Relaxed crystal structures

SrPt5Te (P4/mmm), relaxed in r2SCAN:
{"group": "P4/mmm", "cell": {"a": 4.061, "c": 8.071}, "sites": [["Sr", "1a", 0, 0, 0], ["Pt", "1c", 0.5, 0.5, 0], ["Pt", "4i", 0, 0.5, 0.2801], ["Te", "1b", 0, 0, 0.5]]}

SrPt3 (Pm-3m), relaxed in r2SCAN:
{"group": "Pm-3m", "cell": {"a": 4.182}, "sites": [["Sr", "1a", 0, 0, 0], ["Pt", "3c", 0, 0.5, 0.5]]}

Sr2NiTeO6 (P21/c), relaxed in r2SCAN:
{"group": "P2_1/n", "cell": {"a": 5.623, "b": 5.577, "c": 7.889, "beta": 90.06}, "sites": [["Sr", "4e", 0.9976, 0.0121, 0.2496], ["Ni", "2c", 0, 0.5, 0], ["Te", "2b", 0.5, 0, 0], ["O", "4e", 0.0523, 0.4966, 0.2588], ["O", "4e", 0.723, 0.2595, 0.0271], ["O", "4e", 0.2429, 0.2252, 0.9725]]}

Sr2CoTeO6 (P21/c), relaxed in r2SCAN:
{"group": "P2_1/n", "cell": {"a": 5.667, "b": 5.627, "c": 7.876, "beta": 90.17}, "sites": [["Sr", "4e", 0.9978, 0.0152, 0.2503], ["Co", "2c", 0, 0.5, 0], ["Te", "2b", 0.5, 0, 0], ["O", "4e", 0.0555, 0.4946, 0.2579], ["O", "4e", 0.7173, 0.2608, 0.0288], ["O", "4e", 0.2418, 0.2201, 0.9717]]}

SrPd2Pt6Te (P6/mmm), relaxed in r2SCAN:
{"group": "P6/mmm", "cell": {"a": 5.395, "c": 7.179}, "sites": [["Sr", "1a", 0, 0, 0], ["Pd", "2c", "1/3", "2/3", 0], ["Pt", "6i", 0.5, 0, 0.3117], ["Te", "1b", 0, 0, 0.5]]}

Sr2ZnTeO6 (R-3m), relaxed in r2SCAN:
{"group": "R-3m", "cell": {"a": 5.688, "c": 28.15}, "sites": [["Sr", "6c", 0, 0, 0.1281], ["Sr", "6c", 0, 0, 0.276], ["Zn", "6c", 0, 0, 0.4022], ["Te", "3a", 0, 0, 0], ["Te", "3b", 0, 0, 0.5], ["O", "18h", 0.1588, 0.8412, 0.4602], ["O", "18h", 0.1788, 0.8212, 0.626]]}
